Relaxed structures: P21/c Bi2O3(010) on C2/c Nb2O5(100)

2 cells of Bi2O3(010) on 3 of Nb2O5(100), with [001] along [011]; the film is strained by +3.4% and −2.9% in the plane and −1.0% along its normal. The learned potential PET-MAD placed the film on the substrate, for up to three pairs of terminations. DFT then relaxed up to 6 Å on each side of the interface, with the rest of the substrate held and the rest of the film rigid, and the same atoms of each slab alone.

The interface (40 Bi, 36 Nb and 150 O atoms), relaxed in r2SCAN+rVV10:
226
Lattice="4.868 5.5447 0 -9.7361 5.5447 0 0 0 51.2" pbc="T T F"
O -0.14 2.349 6.539
O -4.726 5.122 6.543
O 0.142 5.122 6.543
O -5.008 7.894 6.539
O -0.14 7.894 6.539
O -4.726 10.666 6.543
Nb -1.086 0.767 7.341
O -2.537 2.125 7.325
Nb -3.791 3.539 7.34
Nb 1.077 3.539 7.34
O -7.199 4.896 7.322
O -2.331 4.896 7.322
O 2.537 4.896 7.322
Nb -5.954 6.312 7.341
Nb -1.086 6.312 7.341
O -7.405 7.67 7.325
O -2.537 7.67 7.325
Nb -3.791 9.084 7.34
O -0.515 0.87 9.132
O -4.355 3.641 9.132
O 0.513 3.641 9.132
O -5.383 6.415 9.132
O -0.515 6.415 9.132
O -4.355 9.186 9.132
O -2.154 2.777 10.468
O -7.583 5.55 10.468
O -2.716 5.55 10.468
O 2.153 5.55 10.468
O -7.022 8.322 10.468
O -2.154 8.322 10.468
Nb -1.183 1.32 10.869
Nb -3.684 4.093 10.869
Nb 1.184 4.093 10.869
Nb -6.051 6.865 10.869
Nb -1.183 6.865 10.869
Nb -3.684 9.637 10.869
O 0.352 2.2 11.675
O -5.22 4.972 11.675
O -0.352 4.972 11.675
O -4.516 7.744 11.675
O 0.352 7.744 11.675
O -5.22 10.517 11.675
O -2.786 3.915 12.767
O 2.082 3.915 12.767
O -6.95 6.687 12.767
O -2.082 6.687 12.767
O 2.786 6.687 12.767
O -2.786 9.459 12.767
Nb 1.259 2.033 13.582
Nb -6.127 4.805 13.582
Nb -1.259 4.805 13.582
Nb 3.609 4.805 13.582
Nb -3.609 7.578 13.582
Nb 1.259 7.578 13.582
O 0.276 0.571 13.964
O -5.144 3.344 13.964
O -0.276 3.344 13.964
O -4.592 6.116 13.964
O 0.276 6.116 13.964
O -5.144 8.888 13.964
O -2.92 2.5 15.304
O 1.948 2.5 15.304
O -6.816 5.272 15.304
O -1.948 5.272 15.304
O 2.92 5.272 15.304
O -2.92 8.045 15.304
O -0.276 1.657 16.643
O -4.592 4.429 16.643
O 0.276 4.429 16.643
O -5.144 7.201 16.643
O -0.276 7.201 16.643
O -4.592 9.974 16.643
Nb -3.609 2.967 17.025
Nb 1.259 2.967 17.025
Nb -6.127 5.739 17.025
Nb -1.259 5.739 17.025
Nb 3.609 5.739 17.025
Nb -3.609 8.512 17.025
O -2.082 3.858 17.841
O 2.786 3.858 17.841
O -7.654 6.63 17.841
O -2.786 6.63 17.841
O 2.082 6.63 17.841
O -2.082 9.403 17.841
O -4.514 2.793 18.92
O 0.34 2.782 18.944
O -0.334 5.56 18.916
O -5.211 5.589 18.951
O 4.509 5.578 18.955
O -4.507 8.337 18.957
Nb -6.069 3.733 19.682
Nb -1.236 3.689 19.697
Nb 1.177 6.453 19.7
Nb -6.052 9.225 19.681
Nb -8.604 6.498 19.889
Nb -3.713 6.5 19.907
O 2.145 5.007 20.138
O -7.035 7.789 20.146
O -2.135 7.809 20.136
O -2.179 2.216 20.162
O -7.557 5.026 20.187
O -2.642 5.013 20.188
O -0.396 4.084 21.406
O -5.155 4.178 21.363
O -5.386 9.712 21.43
O 0.421 6.826 21.472
O 0.575 1.316 21.623
O -4.239 6.912 21.583
O -2.662 2.97 22.986
Nb -1.244 4.2 23.041
Nb -5.743 4.354 23.097
O -2.268 5.777 23.06
O -2.467 8.667 23.102
O -7.075 5.785 23.179
Nb 1.028 6.96 23.201
Nb -6.032 9.725 23.159
O 2.169 3.092 23.301
O 2.49 5.776 23.405
Nb -8.55 6.862 23.606
Nb -3.471 7.173 23.696
O -5.06 8.313 24.012
O -0.31 2.875 24.123
O -4.638 5.456 24.09
O 0.005 5.487 24.123
O -0.107 8.275 24.078
O -4.814 10.957 24.064
O -8.231 7.114 25.508
O -2.794 7.347 25.457
Bi 0.893 4.042 25.607
Bi -1.871 9.369 25.914
O -0.996 4.055 26.659
Bi -3.316 3.019 26.828
Bi -5.745 8.64 26.898
O 0.922 6.078 26.987
O -6.384 5.934 27.095
O -3.598 9.646 27.056
O -5.473 3.18 27.487
O 3.849 5.237 27.494
Bi -1.351 5.953 27.529
Bi -8.583 6.224 27.515
O -3.385 4.987 27.751
O 1.97 3.333 27.864
O -2.618 2.29 28.692
Bi 2.08 5.492 28.673
Bi -5.25 5.567 28.81
O -5.044 7.752 28.754
O -0.533 5.144 29.454
O -7.638 5.148 29.579
Bi -0.423 2.832 29.656
Bi -2.844 8.422 29.668
Bi -3.695 3.378 30.783
Bi -6.165 8.926 30.796
O -0.596 0.621 30.853
O 1.413 2.55 30.9
O -3.03 6.166 30.853
O -1.001 8.07 30.857
O -1.527 3.247 31.446
O -3.96 8.792 31.446
Bi -8.152 6.031 31.531
Bi -0.85 6.031 31.531
O -5.997 6.908 31.516
O 1.305 6.908 31.516
Bi -1.683 1.032 32.651
O -4.253 4.339 32.735
O 3.05 4.339 32.735
Bi -4.117 6.577 32.651
O 0.612 1.569 33.548
O -1.822 7.114 33.548
Bi -6.554 3.805 33.634
Bi 0.748 3.805 33.634
Bi -3.287 3.26 34.753
O -1.127 4.135 34.772
O -6.397 6.021 34.84
O 0.905 6.021 34.84
Bi -5.721 8.805 34.753
O -3.561 9.679 34.772
O -5.464 3.395 35.432
O 1.838 3.395 35.432
O -3.429 5.284 35.505
O 3.873 5.284 35.505
Bi -8.577 6.159 35.519
Bi -1.275 6.159 35.519
Bi -5.31 5.614 36.639
Bi 1.992 5.614 36.639
O -2.733 2.303 36.725
O -5.167 7.848 36.725
O -7.605 5.077 37.535
O -0.303 5.077 37.535
Bi -0.442 2.84 37.622
Bi -2.876 8.385 37.622
Bi -3.709 3.385 38.74
Bi -6.143 8.929 38.74
O -0.596 0.621 38.828
O 1.439 2.51 38.754
O -3.03 6.166 38.828
O -0.995 8.055 38.754
O -1.527 3.247 39.421
O -3.96 8.792 39.421
Bi -8.152 6.031 39.507
Bi -0.85 6.031 39.507
O -5.997 6.908 39.492
O 1.305 6.908 39.492
Bi -1.711 1.022 40.605
Bi -4.145 6.566 40.605
O -4.299 4.377 40.669
O 3.003 4.377 40.669
O 0.638 1.502 41.637
O -1.796 7.047 41.637
Bi -6.475 3.837 41.679
Bi 0.827 3.837 41.679
O -1.071 4.245 42.79
O -6.304 5.957 42.783
O 0.998 5.957 42.783
O -3.505 9.789 42.79
Bi -3.103 3.222 42.866
Bi -5.537 8.766 42.866
O -5.348 3.312 43.38
O 1.954 3.312 43.38
Bi -8.526 6.262 43.494
Bi -1.224 6.262 43.494
O -3.347 5.27 43.663
O 3.955 5.27 43.663
O -2.567 2.187 44.633
Bi -5.199 5.655 44.581
Bi 2.103 5.655 44.581
O -5.001 7.731 44.633

The strained slab of P21/c Bi2O3(010) alone (40 Bi and 60 O atoms), relaxed in r2SCAN+rVV10:
100
Lattice="4.868 5.5447 0 -9.7361 5.5447 0 0 0 32" pbc="T T F"
O 0.448 1.699 6.529
O -1.986 7.244 6.529
Bi 0.627 3.785 6.581
Bi -1.807 9.33 6.583
O -1.227 4.149 7.491
O -3.663 9.693 7.491
Bi -3.351 3.156 7.653
Bi -5.786 8.701 7.652
O -6.529 6.08 7.769
O 0.773 6.079 7.769
O -3.518 5.177 8.329
O 3.784 5.177 8.328
Bi -8.779 6.196 8.289
Bi -1.477 6.196 8.29
O -5.577 3.458 8.384
O 1.724 3.458 8.383
O -2.768 2.362 9.49
Bi -5.396 5.585 9.472
Bi 1.906 5.584 9.472
O -5.202 7.907 9.489
Bi -0.425 2.845 10.534
O -7.582 5.03 10.472
O -0.28 5.03 10.472
Bi -2.859 8.39 10.534
O -0.611 0.61 11.716
O 1.419 2.504 11.659
Bi -3.726 3.393 11.653
O -3.045 6.154 11.716
O -1.015 8.048 11.659
Bi -6.16 8.937 11.653
O -1.541 3.236 12.309
O -3.975 8.78 12.309
Bi -8.166 6.02 12.395
Bi -0.864 6.02 12.395
O -6.011 6.896 12.38
O 1.291 6.896 12.38
Bi -1.698 1.02 13.515
Bi -4.132 6.565 13.515
O -4.267 4.328 13.598
O 3.035 4.328 13.598
O 0.598 1.558 14.411
O -1.836 7.102 14.411
Bi -6.568 3.794 14.498
Bi 0.734 3.794 14.498
Bi -3.302 3.249 15.617
O -1.142 4.123 15.635
Bi -5.736 8.794 15.617
O -3.576 9.668 15.635
O -6.411 6.01 15.703
O 0.891 6.01 15.703
O -5.478 3.383 16.296
O 1.824 3.383 16.296
O -3.444 5.272 16.368
O 3.858 5.272 16.368
Bi -8.591 6.148 16.382
Bi -1.289 6.148 16.382
Bi -5.324 5.603 17.503
Bi 1.978 5.603 17.503
O -2.747 2.291 17.589
O -5.181 7.836 17.589
O -7.619 5.066 18.398
O -0.317 5.066 18.398
Bi -0.456 2.829 18.485
Bi -2.89 8.373 18.485
O 1.424 2.499 19.617
Bi -3.723 3.373 19.604
O -1.01 8.043 19.617
Bi -6.157 8.918 19.604
O -0.611 0.61 19.692
O -3.045 6.154 19.692
O -1.541 3.236 20.285
O -3.975 8.78 20.285
Bi -8.166 6.02 20.37
Bi -0.864 6.02 20.37
O -6.011 6.896 20.355
O 1.291 6.896 20.355
Bi -1.726 1.01 21.468
O -4.314 4.366 21.533
O 2.989 4.366 21.533
Bi -4.16 6.555 21.468
O 0.624 1.49 22.5
Bi -6.49 3.826 22.543
Bi 0.812 3.826 22.543
O -1.81 7.035 22.5
O -6.318 5.945 23.647
O 0.984 5.945 23.647
Bi -3.118 3.21 23.73
O -1.085 4.233 23.653
Bi -5.552 8.755 23.73
O -3.519 9.778 23.653
O -5.362 3.3 24.243
O 1.94 3.3 24.243
Bi -8.54 6.25 24.358
Bi -1.238 6.25 24.358
O -3.362 5.259 24.527
O 3.94 5.259 24.527
Bi -5.213 5.644 25.445
Bi 2.089 5.644 25.445
O -2.581 2.175 25.496
O -5.015 7.72 25.496
